Relaxed surfaces of RbCsC2O4 (P21/c)

Miller indices refer to the conventional cell with roughly a = 6.4 Å, b = 10.6 Å, c = 8.4 Å, beta = 97.5°. A slab's termination, or an adsorbate's site, needn't be the most stable one. Unless it was free, the lattice is the bulk crystal's, which may come from another functional.

A (010) slab (8 C, 4 Cs, 16 O and 4 Rb atoms), relaxed in r2SCAN+rVV10:
32
Lattice="6.335 0 0 -0.9271 8.2839 0 0 0 26.0223" pbc="T T F"
Rb 5.102 0.063 8.481
O 2.972 1.754 8.779
O -0.051 2.499 9.12
C 1.932 1.21 9.218
O 0.704 8.267 9.167
Cs 1.151 5.335 9.329
O 4.412 5.774 9.714
C 0.922 2.17 9.845
C 4.535 6.144 10.916
O 1.154 2.62 11.007
Cs 4.25 2.932 11.308
C 3.391 6.964 11.496
O 3.513 8.218 11.494
O 5.492 5.868 11.688
O 2.416 6.307 11.952
Rb 1.38 0.14 12.564
Rb 0.916 4.282 13.459
O 2.879 2.165 14.07
O 5.956 1.726 14.335
C 3.855 2.822 14.526
O 3.977 4.076 14.528
Cs 3.786 7.074 14.714
O 0.691 6.762 15.015
C 4.999 2.002 15.106
C 0.458 6.312 16.177
O 4.876 1.632 16.308
Cs 1.614 1.193 16.694
C 1.469 5.352 16.805
O 1.168 4.125 16.855
O -0.514 6.641 16.902
O 2.508 5.896 17.244
Rb 4.638 4.205 17.541

A (100) slab (16 C, 8 Cs, 32 O and 8 Rb atoms), relaxed in r2SCAN+rVV10:
64
Lattice="8.3356 0 0 0 10.5869 0 0 0 28.5354" pbc="T T F"
O 7.546 6.585 8.413
O 3.379 9.296 8.413
C 7.129 5.752 9.243
C 2.961 10.128 9.243
O 3.336 0.749 9.377
O 7.504 4.545 9.377
Cs 2.049 6.502 9.356
Cs 6.217 9.379 9.356
Rb 0.799 2.217 9.584
Rb 4.967 3.077 9.584
O 4.883 5.97 10.071
O 0.716 9.91 10.071
C 6.092 6.262 10.249
C 1.924 9.618 10.249
O 6.763 1.447 10.941
O 2.596 3.847 10.941
O 6.546 6.97 11.197
O 2.378 8.91 11.197
C 7.24 1.131 12.068
C 3.072 4.163 12.068
O 0.079 1.336 12.463
O 4.247 3.957 12.463
Cs 3.046 0.997 12.609
Cs 7.214 4.296 12.609
O 1.652 5.924 12.862
Rb 4.199 7.477 12.896
Rb 0.031 8.404 12.896
O 5.82 9.956 12.862
C 6.244 0.54 13.063
C 2.076 4.753 13.063
O 5.89 1.312 13.996
O 1.722 3.982 13.996
O 6.614 6.605 14.539
O 2.446 9.275 14.539
C 6.259 5.834 15.472
C 2.091 10.047 15.472
Rb 8.305 2.183 15.639
Rb 4.137 3.11 15.639
O 2.516 0.631 15.674
O 6.683 4.663 15.674
Cs 1.121 6.291 15.926
Cs 5.289 9.59 15.926
O 4.089 6.63 16.072
O 8.257 9.251 16.072
C 5.264 6.424 16.467
C 1.096 9.456 16.467
O 5.957 1.676 17.339
O 1.789 3.617 17.339
O 5.74 6.74 17.594
O 1.572 9.14 17.594
C 6.411 0.969 18.287
C 2.243 4.325 18.287
O 7.62 0.677 18.465
O 3.452 4.617 18.465
Rb 3.368 7.51 18.951
Rb 7.536 8.37 18.951
Cs 2.119 1.208 19.179
Cs 6.286 4.085 19.179
O 0.832 6.042 19.158
O 5 9.838 19.158
C 5.375 0.459 19.292
C 1.207 4.834 19.292
O 4.957 1.291 20.122
O 0.789 4.002 20.122

A (021) slab (24 C, 12 Cs, 48 O and 12 Rb atoms), relaxed in r2SCAN+rVV10 with the first 34 atoms held:
96
Lattice="6.335 0 0 -1.8543 19.6615 0 0 0 30.0753" pbc="T T F"
Cs 1.137 5.104 12.651
Cs 4.271 1.877 12.964
O 4.363 5.073 13.092
Rb 4.06 8.023 13.123
Cs 2.881 16.276 13.508
O -0.346 15.887 13.721
O 0.447 12.781 13.809
O 0.911 7.662 14.126
C 4.504 4.822 14.324
C 0.626 13.834 14.47
C -0.487 14.876 14.466
Rb 3.597 12.022 14.558
O 2.086 9.479 14.744
C 1.09 8.705 14.805
O 4.072 18.962 14.821
O 5.462 4.197 14.85
O 1.004 19.518 14.877
O 5.353 9.764 15.225
O 1.622 14.104 15.199
O 2.395 4.481 15.332
C 3.391 5.256 15.27
O 4.89 14.66 15.255
Rb 0.884 1.939 15.518
C 3.854 0.127 15.605
C 3.113 18.747 15.609
C -0.023 9.139 15.752
O 3.57 6.298 15.949
O 4.033 1.18 16.266
O 2.972 17.735 16.355
Cs -0.254 17.347 16.568
Rb 0.42 5.938 16.952
O 0.118 8.887 16.983
Cs 0.209 12.084 17.111
Cs 3.344 8.857 17.425
Cs 0.194 17.706 8.235
O 3.412 17.755 8.573
Rb 5.126 0.945 8.991
Cs 3.871 9.384 9.032
O 0.641 8.791 9.156
O 1.751 0.776 9.368
O 1.516 5.657 9.572
C 3.572 17.437 9.79
C 0.485 7.8 9.909
C 1.639 6.808 10.048
C 2.019 1.747 10.136
O 3.077 2.423 10.143
Rb 4.478 5.013 10.218
O 4.978 11.901 10.343
O 4.56 16.841 10.286
O -0.532 7.562 10.631
O 2.633 7.232 10.719
O 2.007 12.841 10.694
O -0.061 2.743 10.76
O 1.431 17.206 10.837
C 2.48 17.899 10.756
Rb -0.212 14.491 11.134
C 0.961 2.14 11.179
C 4.049 11.748 11.174
C 3.071 12.905 11.349
O 2.726 18.954 11.402
O 3.843 10.695 11.859
Cs 0.712 10.365 11.963
O 3.434 13.816 12.146
O 1.202 1.853 12.385
Rb -0.519 18.574 12.558
Rb 3.146 15.048 17.517
O 3.278 12.108 17.69
O 1.047 0.144 17.93
Cs 3.769 3.596 18.112
O 0.638 3.265 18.216
C 1.409 1.056 18.726
O -0.1 14.668 18.673
C 0.432 2.213 18.901
C 3.519 11.82 18.896
Rb 2.838 19.131 18.942
O 1.196 16.417 19.238
O 4.542 11.218 19.316
C 0.147 15.724 19.319
O 2.474 1.12 19.381
O 5.012 6.398 19.445
O 1.848 6.729 19.356
O 5.838 2.06 19.732
O 4.402 16.782 19.79
Rb 0.003 8.948 19.857
O 1.404 11.538 19.932
C 2.462 12.214 19.939
C 2.842 7.153 20.028
C 3.996 6.161 20.167
C -0.946 16.185 20.285
O 2.965 8.304 20.503
O 2.729 13.185 20.707
O 3.84 5.169 20.92
Cs 0.61 4.577 21.043
Rb -0.645 13.016 21.084
O -0.786 15.868 21.502
Cs 2.432 15.916 21.84

A (130) slab (32 C, 16 Cs, 64 O and 16 Rb atoms), relaxed in r2SCAN+rVV10 with the first 56 atoms held:
128
Lattice="8.3356 0 0 2.1139 21.6519 0 0 0 28.4575" pbc="T T F"
Rb 1.411 10.864 12.171
C 4.482 14.899 12.195
C 8.371 18.34 12.198
O 5.698 14.618 12.341
O 8.719 19.529 12.427
Rb 6.28 21.31 12.384
O 7.44 9.072 12.51
Cs 8.656 14.593 12.509
O 0.584 3.335 12.597
C 6.951 6.763 12.619
C 7.945 7.919 12.618
Cs 5.962 3.492 12.663
Cs 3.783 7.492 12.716
C 1.8 3.064 12.761
C 2.794 4.22 12.76
O 0.825 7.648 12.782
O 2.305 1.912 12.87
Cs 3.203 18.042 12.87
Rb 5.579 11.326 12.995
O 3.14 13.106 12.953
O 6.161 18.017 13.038
Rb 8.334 0.12 13.208
C 3.488 14.295 13.181
C 7.377 17.736 13.184
O 6.603 6.338 13.753
O 3.226 4.628 13.876
O 3.055 15.035 14.111
O 7.882 17.042 14.11
O 3.272 10.102 14.347
O 8.099 12.109 14.347
O 5.814 0.864 14.582
O 4.551 20.806 14.705
Rb 0.706 5.372 15.249
C 3.777 9.408 15.274
C 7.666 12.848 15.277
O 4.993 9.127 15.419
O 8.014 14.037 15.505
Rb 5.575 15.818 15.462
O 6.735 3.58 15.588
Cs 7.951 9.102 15.587
C 6.247 1.272 15.698
C 7.24 2.427 15.697
O 1.993 19.495 15.676
Cs 7.371 19.652 15.742
Cs 3.079 2 15.794
C 3.209 19.225 15.839
C 4.203 20.38 15.838
O 8.456 2.157 15.86
Cs 2.498 12.55 15.949
O 3.714 18.072 15.948
O 2.435 7.615 16.031
Rb 4.874 5.834 16.073
O 5.456 12.525 16.117
C 2.783 8.803 16.259
C 6.672 12.244 16.262
Rb 9.743 16.28 16.286
O 7.713 1.584 8.404
O 4.008 9.93 8.617
O 7.038 12.119 8.587
O 5.438 21.053 8.554
C 7.146 2.378 9.182
O 7.994 14.868 9.26
Cs 9.323 20.328 9.258
O 7.421 3.604 9.363
Cs 6.859 9.289 9.445
Rb 2.086 16.389 9.368
C 5.508 20.156 9.413
Rb 4.952 5.123 9.466
Cs 4.285 12.766 9.523
C 8.546 13.752 9.458
Cs 2.038 1.782 9.642
O 3.131 7.187 9.6
C 7.614 12.546 9.609
O 1.449 13.568 9.621
C 2.59 8.329 9.681
C 3.559 9.517 9.704
O 1.361 8.557 9.785
O 3.706 18.615 9.814
O 6.548 19.563 9.829
O 4.894 2.316 10.019
C 6.046 1.818 10.096
Rb 6.234 16.846 10.142
C 4.205 19.737 10.106
Rb 0.772 5.647 10.393
O 7.464 12.096 10.791
O 6.41 0.951 10.944
O 3.872 9.976 10.856
O 3.716 20.553 10.947
O 3.969 15.574 11.255
O 8.814 17.597 11.276
O 6.516 6.358 11.502
O 3.148 4.649 11.628
O 5.892 0.843 16.83
O 4.638 20.785 16.956
O 2.34 9.546 17.182
O 7.185 11.569 17.203
O 2.63 4.54 17.514
O 7.438 6.591 17.511
O 7.282 17.167 17.602
O 3.69 15.048 17.666
Rb 10.382 21.497 18.065
Rb 4.92 10.298 18.316
O 4.146 3.175 18.438
C 2.994 3.674 18.361
C 6.949 7.406 18.351
O 4.606 7.581 18.628
O 7.448 8.529 18.644
O 9.793 18.587 18.672
Cs 7.002 3.71 18.816
O 1.37 13.576 18.836
C 3.54 14.598 18.848
C 7.596 17.627 18.754
C 8.564 18.815 18.777
Cs 6.869 14.378 18.935
O 8.023 19.957 18.857
Rb 4.089 0.369 18.992
C 5.646 6.988 19.045
C 2.608 13.392 18.999
Cs 4.295 17.854 19.013
O 1.619 1.888 19.095
Rb 9.068 10.755 19.089
Cs 1.831 6.816 19.199
O 3.16 12.275 19.198
C 1.895 3.114 19.275
O 7.146 17.214 19.84
O 5.716 6.091 19.904
O 4.116 15.024 19.87
O 1.327 3.907 20.054

A (102) slab (32 C, 16 Cs, 64 O and 16 Rb atoms), relaxed in r2SCAN+rVV10 with the first 52 atoms held:
128
Lattice="10.5869 0 0 0 15.9218 0 0 0 29.4332" pbc="T T F"
C 0.561 0.374 12.365
O 6.429 4.077 12.449
C 4.733 8.335 12.365
O 9.452 12.038 12.449
C 4.169 6.929 12.533
C 1.125 14.89 12.533
O 1.341 1.319 12.656
O 3.953 9.28 12.656
Cs 1.001 7.258 12.795
Cs 4.293 15.219 12.795
Cs 9.586 3.254 13.342
Cs 6.294 11.215 13.342
O 6.634 1.232 13.481
O 9.246 9.192 13.481
C 6.418 3.583 13.604
C 9.462 11.544 13.604
O 4.158 6.435 13.688
O 1.135 14.396 13.688
C 5.854 2.177 13.772
C 10.026 10.137 13.772
Rb 7.468 6.889 13.885
Rb 8.413 14.85 13.885
O 4.681 2.062 14.231
O 0.612 10.023 14.231
O 6.887 4.111 14.651
O 8.994 12.071 14.651
O 1.593 3.85 14.782
O 3.7 11.811 14.782
O 9.975 5.899 15.202
O 5.906 13.86 15.202
Rb 2.174 1.072 15.548
Rb 3.119 9.032 15.548
O 9.452 1.526 15.745
C 0.561 5.784 15.661
O 6.429 9.487 15.745
C 4.733 13.745 15.661
C 1.125 4.378 15.829
C 4.169 12.339 15.829
O 1.341 6.729 15.952
O 3.953 14.69 15.952
Cs 4.293 4.707 16.091
Cs 1.001 12.668 16.091
Cs 6.294 0.703 16.638
Cs 9.586 8.664 16.638
O 6.634 6.642 16.777
O 9.246 14.603 16.777
C 9.462 1.032 16.9
C 6.418 8.993 16.9
O 1.135 3.884 16.984
O 4.158 11.845 16.984
C 5.854 7.587 17.068
C 10.026 15.548 17.068
O 3.176 0.948 8.439
O 2.118 8.909 8.439
O 5.509 3.157 8.774
O 10.372 11.118 8.774
C 4.307 2.965 9.062
Rb 1.947 6.239 9.133
C 0.987 10.926 9.062
Rb 3.347 14.2 9.133
O 3.413 3.85 9.236
O 1.88 11.811 9.236
C 3.851 1.531 9.321
O 9.517 6.792 9.319
C 1.442 9.492 9.321
O 6.363 14.753 9.319
Cs 0.66 1.952 9.44
Cs 4.633 9.913 9.44
Cs 6.284 5.675 9.97
Cs 9.597 13.636 9.97
O 9.024 3.842 10.258
O 6.857 11.803 10.258
C 9.384 6.198 10.41
C 6.497 14.159 10.41
O 4.132 1.071 10.469
C 9.852 4.751 10.518
O 1.161 9.032 10.469
C 6.028 12.712 10.518
Rb 7.084 1.555 10.586
Rb 8.797 9.516 10.586
O 0.46 4.569 10.914
O 4.833 12.529 10.914
O 3.712 6.395 11.482
O 8.871 6.666 11.469
O 1.582 14.356 11.482
O 7.01 14.627 11.469
O 9.987 0.487 11.874
O 5.893 8.448 11.874
Rb 3.087 3.603 12.249
Rb 2.206 11.564 12.249
Rb 8.381 4.358 17.185
Rb 7.5 12.319 17.185
O 4.694 7.474 17.559
O 0.6 15.434 17.559
O 3.577 1.295 17.964
O 9.005 1.566 17.951
O 1.716 9.256 17.964
O 6.875 9.527 17.951
O 5.754 3.392 18.519
O 10.127 11.353 18.519
Rb 1.79 6.406 18.847
Rb 3.503 14.367 18.847
C 4.559 3.21 18.915
C 0.735 11.171 18.915
C 4.09 1.763 19.024
O 9.426 6.89 18.964
C 1.203 9.723 19.024
O 6.455 14.851 18.964
O 3.73 4.118 19.176
O 1.563 12.079 19.176
Cs 0.99 2.286 19.464
Cs 4.303 10.247 19.464
Cs 5.954 6.009 19.993
Cs 9.927 13.97 19.993
O 4.224 1.168 20.115
C 9.145 6.43 20.112
O 1.07 9.129 20.115
C 6.736 14.391 20.112
O 8.707 4.11 20.197
O 7.174 12.071 20.197
Rb 7.24 1.722 20.3
Rb 8.64 9.683 20.3
C 9.6 4.996 20.371
C 6.28 12.957 20.371
O 0.215 4.804 20.659
O 5.078 12.765 20.659
O 8.469 7.013 20.995
O 7.411 14.974 20.995

A (011) slab (16 C, 8 Cs, 32 O and 8 Rb atoms), relaxed in r2SCAN+rVV10 with the first 24 atoms held:
64
Lattice="6.335 0 0 -0.9271 13.4427 0 0 0 28.6533" pbc="T T F"
O -0.054 10.901 12.165
Rb 4.524 13.253 12.285
Rb 1.348 6.719 12.525
C 0.904 10.137 12.454
Cs 4.735 4.171 12.706
C 2.481 1.549 12.803
O 1.509 3.735 12.778
C 1.368 2.533 13.145
O 1.045 9.491 13.532
O 3.476 1.562 13.58
O 0.409 2.068 13.818
Cs 4.271 9.316 13.939
Cs 1.137 12.464 14.714
O -0.409 6.27 14.836
O 2.859 6.776 15.073
O 4.363 12.289 15.121
C 4.967 5.805 15.508
Cs 1.6 4.166 15.948
O 4.826 4.603 15.876
C 3.854 6.789 15.85
Rb 4.987 1.619 16.129
C 4.504 11.644 16.199
Rb 0.884 8.528 16.369
O 5.462 10.879 16.488
Cs 2.074 7.361 8.195
O 0.548 1.042 8.287
O 5.298 7.39 8.595
C 5.933 0.62 8.979
O 3.884 1.864 9.025
Cs 1.665 12.694 9.329
O 4.78 12.842 9.282
C 4.99 1.672 9.579
C 5.447 6.644 9.607
Rb 1.638 3.346 9.834
Rb 5.038 10.029 9.824
O 0.095 5.898 9.852
O 1.758 9.453 10.31
O 3.317 5.986 10.475
O 5.428 2.248 10.617
C 4.34 6.699 10.66
C 1.991 10.089 11.377
O 4.548 7.46 11.644
O 3.01 10.785 11.618
O 2.297 0.75 11.852
O 4.038 7.588 16.801
O 1.787 0.878 17.009
O 2.398 10.996 17.035
C 3.417 11.692 17.277
C 1.995 1.639 17.994
O 0.907 6.09 18.036
O 3.018 2.352 18.178
O 3.65 12.328 18.343
O -0.095 2.44 18.801
Rb 4.697 4.992 18.819
Rb 0.37 11.752 18.83
C 0.888 1.694 19.046
C 1.345 6.666 19.074
Cs 3.743 9.087 19.325
O 0.628 8.939 19.371
O 2.451 6.474 19.628
C 0.402 7.718 19.675
O 1.037 0.947 20.059
O 5.787 7.296 20.366
Cs 4.261 0.977 20.459

A (111) slab (24 C, 12 Cs, 48 O and 12 Rb atoms), relaxed in r2SCAN+rVV10:
96
Lattice="11.0164 0 0 4.1761 11.6093 0 0 0 29.2077" pbc="T T F"
Cs 12.536 10.764 8.243
O 12.355 7.694 8.338
Rb 4.113 7.221 8.511
Cs 11.946 4.395 8.753
O 10.101 2.04 8.871
O 7.069 1.948 9.052
C 12.106 7.542 9.567
C 9.309 2.512 9.724
O 4.79 4.896 9.729
C 7.991 1.75 9.869
O 2.952 2.466 9.925
O 3.627 9.68 9.919
O 6.238 8.132 10.119
C 10.769 8.068 10.099
Rb 7.586 5.574 10.226
O 10.638 9.314 10.246
O 6.759 10.324 10.249
C 5.973 9.358 10.323
O 12.842 6.927 10.39
O 9.923 7.176 10.367
O 9.549 3.492 10.497
Rb 4.944 0.452 10.565
C 4.629 4.021 10.625
C 3.235 3.407 10.708
O 8.003 0.861 10.778
C 4.54 9.627 10.787
O 5.473 3.678 11.491
O 2.441 3.943 11.536
Cs 0.718 1.154 11.557
O 4.378 9.747 12.033
Cs 4.153 6.684 12.341
Rb 12.505 10.161 12.383
Rb 11.066 5.322 12.496
Cs 8.338 8.856 12.47
O 8.234 5.834 12.95
Cs 7.735 2.723 13.139
O 6.022 0.106 13.315
O 3 0.307 13.363
O 11.501 2.906 14.11
O 10.695 8.205 14.105
O 9.705 0.451 14.213
C 5.225 0.587 14.167
C 7.94 5.78 14.176
C 8.02 11.554 14.22
Rb 3.361 3.44 14.365
C 6.526 6.206 14.544
O 13.675 8.289 14.497
O 13.082 6.12 14.576
O 6.287 7.444 14.632
O 5.693 5.275 14.71
C 12.843 7.358 14.664
Rb 4.991 10.124 14.842
C 9.967 1.368 15.04
O 5.487 1.504 14.994
C 11.349 2.01 14.987
C 11.428 7.784 15.032
O 8.674 5.359 15.103
O 7.868 10.658 15.098
O 1.176 1.647 15.845
O 9.171 1.849 15.893
Cs 11.634 10.841 16.069
O 11.135 7.73 16.258
Cs 11.03 4.708 16.738
Rb 8.303 8.242 16.712
Rb 6.864 3.403 16.825
Cs 4.199 6.88 16.867
O 3.974 3.817 17.175
Cs 3.458 0.8 17.651
O 5.912 9.621 17.671
O 13.896 9.886 17.717
O 7.189 1.094 18.429
C 3.812 3.937 18.42
C 5.117 10.157 18.499
Rb 10.248 1.502 18.643
C 3.723 9.543 18.583
O 9.82 10.072 18.71
O 9.446 6.388 18.841
O 6.527 6.636 18.818
C 2.379 4.206 18.885
O 1.594 3.24 18.959
O 8.731 4.249 18.962
Rb 11.783 7.989 18.982
O 2.114 5.432 19.089
C 8.599 5.496 19.108
C 7.202 0.204 19.338
O 4.725 3.884 19.289
O 5.4 11.098 19.282
O 3.562 8.668 19.479
C 10.06 11.052 19.484
C 7.262 6.022 19.641
O 8.124 0.007 20.156
O 9.268 11.524 20.337
Cs 7.423 9.169 20.455
Rb 4.239 6.343 20.696
O 7.013 5.87 20.87
Cs 6.833 2.8 20.965

A (11-1) slab (24 C, 12 Cs, 48 O and 12 Rb atoms), relaxed in r2SCAN+rVV10:
96
Lattice="9.8928 0 0 -3.463 11.8416 0 0 0 30.8608" pbc="T T F"
Cs 0.95 2.436 8.345
O 0.563 5.497 8.472
O -1.645 11.328 8.765
Rb 5.648 10.317 9.109
Cs -1.484 7.442 9.193
O 2.68 5.555 9.259
C 1.439 5.444 9.379
O 8.487 1.262 9.489
C -1.208 11.535 9.928
O 6.118 5.684 9.963
O 5.299 7.781 10.067
C 7.467 1.204 10.238
O 6.441 1.913 10.192
O 2.642 0.798 10.402
C 5.596 6.656 10.56
Rb 4.173 3.52 10.688
C 0.911 5.165 10.788
Rb 2.454 8.214 10.873
C -1.233 10.314 10.859
O -0.183 9.625 10.984
O 3.708 10.829 11.074
O 1.051 3.988 11.225
C 7.529 0.169 11.358
O 0.364 6.124 11.411
O -2.347 10.061 11.398
Cs 7.886 4.011 11.971
C 5.402 6.521 12.069
O 7.906 0.568 12.493
O 4.24 6.358 12.524
Rb 0.889 1.425 12.685
Cs 1.199 11.819 12.747
O 6.455 6.643 12.757
Cs 5.197 9.437 13.306
O 3.38 2.749 13.45
Rb -0.92 7.963 13.428
O 5.59 3.12 13.62
O 1.907 8.884 13.572
Cs 1.925 5.324 14.028
C 4.446 2.931 14.103
O -1.114 11.141 14.539
O -0.402 3.222 14.638
O -1.184 5.331 14.713
C 2.259 9.177 14.746
O -3.293 11.524 14.946
O 2.697 10.295 15.138
C -2.209 10.892 15.101
C -0.859 4.236 15.24
Rb 7.486 1.154 15.338
Rb 5.87 5.935 15.523
C 4.322 2.853 15.62
O 7.196 8.635 15.723
C 2.209 8.039 15.76
O 3.293 7.406 15.915
O 4.647 1.758 16.148
C -2.259 9.754 16.115
O 3.865 3.867 16.223
O 1.114 7.789 16.322
Cs 1.538 1.765 16.833
C -0.983 4.158 16.758
O 7.765 3.969 17.241
O -1.907 10.047 17.289
O 0.083 4.34 17.411
Rb 0.92 10.968 17.433
Cs 4.696 9.494 17.555
O 6.9 0.446 18.104
Cs -1.199 7.111 18.114
Rb 2.574 5.664 18.176
O 9.116 0.731 18.337
O 5.45 6.521 18.368
C 7.954 0.568 18.792
Cs 5.469 3.077 18.89
O 3.099 0.965 19.449
C 5.827 6.92 19.503
O 2.347 8.87 19.462
O 2.412 3.101 19.635
O 6.185 8.101 19.787
O 0.183 9.305 19.877
C 1.233 8.616 20.001
Rb -2.454 10.717 19.987
C 2.552 1.924 20.073
Rb -0.71 3.569 20.172
C 7.759 0.433 20.301
O 0.821 6.291 20.459
C 5.889 5.885 20.623
O 6.915 5.176 20.669
O 4.594 11.15 20.794
O 7.238 1.405 20.898
C 1.208 7.395 20.933
O 4.869 5.826 21.372
C 2.024 1.644 21.482
O 0.783 1.534 21.602
Cs 1.484 11.489 21.668
Rb 4.245 8.613 21.752
O 1.645 7.602 22.096
O 2.9 1.592 22.389
Cs 2.513 4.653 22.516
